Relaxed point defects in Hf3Al3C5 (P63/mmc)

Each is one defect in a periodic cell, named by the atoms that it adds and removes. Nearby atoms may have rearranged, and its site needn't be the most stable one. Unless it was free, the lattice is the bulk crystal's, which may come from another functional.

Ge in place of one C atom (Al42C69GeHf42), relaxed in PBEsol:
154
Lattice="-8.2684 -2.8643 0 6.6147 -5.7285 0 0 0 27.2572" pbc="T T T"
C -1.654 -6.679 1.299
C 1.665 -6.678 1.29
C -6.609 -3.819 1.299
C -3.306 -3.818 1.289
C 0.001 -3.828 1.29
C 3.301 -3.813 1.29
C -1.654 -0.957 1.3
Hf 0.056 -7.609 2.504
Hf -4.944 -4.783 2.525
Hf -1.651 -4.755 2.525
Hf 4.91 -4.74 2.505
Hf 0 -1.971 2.505
Hf -3.323 -1.917 2.525
Hf 1.655 -4.773 2.564
C -3.346 -5.691 4.034
C 0.015 -5.666 4.037
C 3.248 -5.746 4.039
C -1.663 -2.917 4.035
C 1.702 -2.906 4.035
C -4.909 -2.847 4.033
Ge -8.266 -2.863 4.199
Al 1.61 -6.68 4.821
Al 3.327 -3.857 4.821
Al -3.307 -3.818 4.812
Al 0.029 -3.782 4.821
Al -1.659 -6.361 4.887
Al -6.331 -3.974 4.888
Al -1.928 -1.12 4.887
Al -8.267 -2.863 6.666
C -3.306 -3.818 6.849
C -1.655 -6.653 6.879
C 1.647 -6.68 6.851
C -6.586 -3.829 6.879
C 0.009 -3.812 6.851
C 3.311 -3.826 6.851
C -1.675 -0.971 6.878
Al -3.32 -5.723 7.007
Al 0.007 -5.717 7.002
Al 3.297 -5.728 6.996
Al -4.948 -2.853 7.011
Al -1.648 -2.878 7.001
Al 1.661 -2.872 7.008
Al -1.652 -6.724 8.875
Al 1.655 -6.679 8.893
Al -6.649 -3.796 8.876
Al -3.304 -3.818 8.89
Al 0.002 -3.817 8.894
Al 3.31 -3.822 8.894
Al -1.617 -0.934 8.874
C -3.304 -5.731 9.534
C -0.001 -5.731 9.537
C 3.314 -5.729 9.54
C -4.962 -2.862 9.532
C -1.65 -2.86 9.537
C 1.654 -2.859 9.535
C -8.267 -2.863 9.626
Hf -0.003 -7.639 11.101
Hf -4.965 -4.77 11.09
Hf -1.651 -4.779 11.091
Hf 1.655 -4.773 11.102
Hf 4.967 -4.776 11.102
Hf -3.3 -1.905 11.091
Hf 0.002 -1.903 11.101
C -1.652 -6.681 12.305
C 1.659 -6.681 12.301
C -6.612 -3.819 12.305
C -3.306 -3.818 12.295
C 0.001 -3.822 12.301
C 3.306 -3.815 12.301
C -1.653 -0.954 12.306
Hf -3.306 -5.727 13.641
Hf 0.002 -5.729 13.647
Hf 3.31 -5.726 13.647
Hf -4.959 -2.863 13.64
Hf -1.652 -2.864 13.641
Hf 1.654 -2.863 13.646
Hf -8.267 -2.863 13.653
C 0.003 -7.638 14.988
C -4.963 -4.774 14.98
C -1.649 -4.775 14.98
C 1.655 -4.773 14.989
C 4.963 -4.771 14.988
C -3.305 -1.905 14.98
C 0 -1.91 14.988
Hf -1.652 -6.678 16.202
Hf 1.659 -6.689 16.196
Hf -6.609 -3.821 16.202
Hf -3.306 -3.818 16.186
Hf -0.005 -3.818 16.197
Hf 3.313 -3.812 16.196
Hf -1.656 -0.956 16.203
C -3.307 -5.719 17.688
C -4.951 -2.867 17.688
C -1.659 -2.869 17.69
C -0.007 -5.729 17.754
C 3.315 -5.735 17.753
C -8.267 -2.863 17.754
C 1.659 -2.855 17.752
Al 0.03 -7.655 18.413
Al -4.933 -4.756 18.423
Al -1.681 -4.759 18.423
Al 1.656 -4.772 18.399
Al 4.963 -4.74 18.413
Al -3.305 -1.94 18.423
Al -0.027 -1.924 18.413
Al 0.001 -5.728 20.323
Al 3.309 -5.728 20.326
Al -8.267 -2.863 20.326
Al 1.656 -2.863 20.327
C 0.001 -7.637 20.423
C -4.96 -4.773 20.429
C -1.652 -4.773 20.429
C 1.655 -4.773 20.415
C 4.962 -4.773 20.423
C -3.306 -1.909 20.429
C 0.002 -1.909 20.423
Al -3.306 -5.728 20.513
Al -4.96 -2.863 20.513
Al -1.652 -2.863 20.508
Al -0.026 -7.62 22.425
Al -4.986 -4.789 22.435
Al -1.624 -4.787 22.435
Al 1.655 -4.773 22.413
Al 4.962 -4.805 22.425
Al -3.306 -1.877 22.435
Al 0.029 -1.894 22.425
C -3.304 -5.736 23.102
C -4.967 -2.86 23.102
C -1.646 -2.859 23.104
C 0.01 -5.727 23.166
C 3.304 -5.721 23.165
C -8.267 -2.864 23.166
C 1.652 -2.871 23.165
Hf 1.653 -6.677 24.647
Hf -3.305 -3.818 24.635
Hf 0.008 -3.818 24.647
Hf 3.306 -3.823 24.647
Hf -1.652 -6.688 24.654
Hf -6.618 -3.815 24.654
Hf -1.647 -0.951 24.654
C 0 -7.638 25.876
C -4.956 -4.771 25.867
C -1.655 -4.771 25.867
C 1.656 -4.773 25.878
C 4.964 -4.774 25.877
C -3.306 -1.913 25.867
C 0.002 -1.906 25.877
Hf -3.302 -5.723 27.206
Hf 0.001 -5.724 27.212
Hf 3.307 -5.73 27.212
Hf -8.267 -2.864 27.228
Hf -4.957 -2.869 27.206
Hf -1.658 -2.862 27.206
Hf 1.659 -2.864 27.212
